Computed properties of Ag3In2GaSe6 (C2)

The starting structure is a guess, made by putting other elements into another crystal's structure, and relaxing or resizing it with learned potentials.

How was it computed?
Structure relaxed by r2SCAN in the program VASP. Relaxed separately: PBEsol (VASP) and the machine-learned potential PET-OMat-S.

Computing times, on virtual CPUs of a shared Intel Xeon server
Method | k-points | One run
r2SCAN (VASP) | 3×3×2 | not given
r2SCAN (GPAW) | 3×3×2 | 8.9 min on 8 CPUs
PBEsol (VASP) | 3×3×2 | not given
LMBJ (VASP) | 3×3×2 | not given
B3PW91 (VASP) | 2×2×1 | not given
HSE06 (VASP) | 2×2×1 | not given
PET-OMat-S | n/a | under 1 s on 1 CPU
One run is the wall time to compute the 24-atom cell from scratch, at fixed geometry with those k-points, plus any analysis of its bands, orbitals and charges, which differs between methods. Semilocal runs correct the energies, forces and stresses of HSE06 (VASP) for a coarse k-mesh, and a single run's time leaves them out.

Where are the atoms?
data_Ag3In2GaSe6
_symmetry_space_group_name_H-M 'C2'
_symmetry_Int_Tables_number 5
_cell_length_a 8.626
_cell_length_b 11.581
_cell_length_c 13.65
_cell_angle_alpha 90
_cell_angle_beta 108.42
_cell_angle_gamma 90
loop_
_atom_site_label
_atom_site_fract_x
_atom_site_fract_y
_atom_site_fract_z
Ga1 0.1664 0.2478 0.8325
Se1 0.0674 0.1312 0.1674
Se2 0.4158 0.3671 0.3319
Se3 0.0955 0.3657 0.6775
Se4 0.0999 0.6283 0.1637
Se5 0.2589 0.8691 0.0147
Se6 0.2512 0.117 0.4979
Ag1 0 0.0003 0
Ag2 0 0.249 0.5
Ag3 0.1596 0.495 0.3292
Ag4 0.3317 0.2453 0.1572
In1 0 0.4973 0
In2 0 0.7442 0.5
In3 0.1596 0.9961 0.3286

In has 4 Se at 2.59 to 2.62 Å; Ga has 4 Se at 2.43 Å; Ag has 4 Se at 2.64 to 2.68 Å.

What does the calculation predict?
Property | r2SCAN | PBEsol | PET-OMat-S
Formation energy (eV/atom) | −0.533 | −0.381 | −0.435
Bulk modulus (GPa) | n/a | n/a | 46

What is known of its stability?
At 0 K, PET-OMat-S finds no imaginary vibration at the zone centre.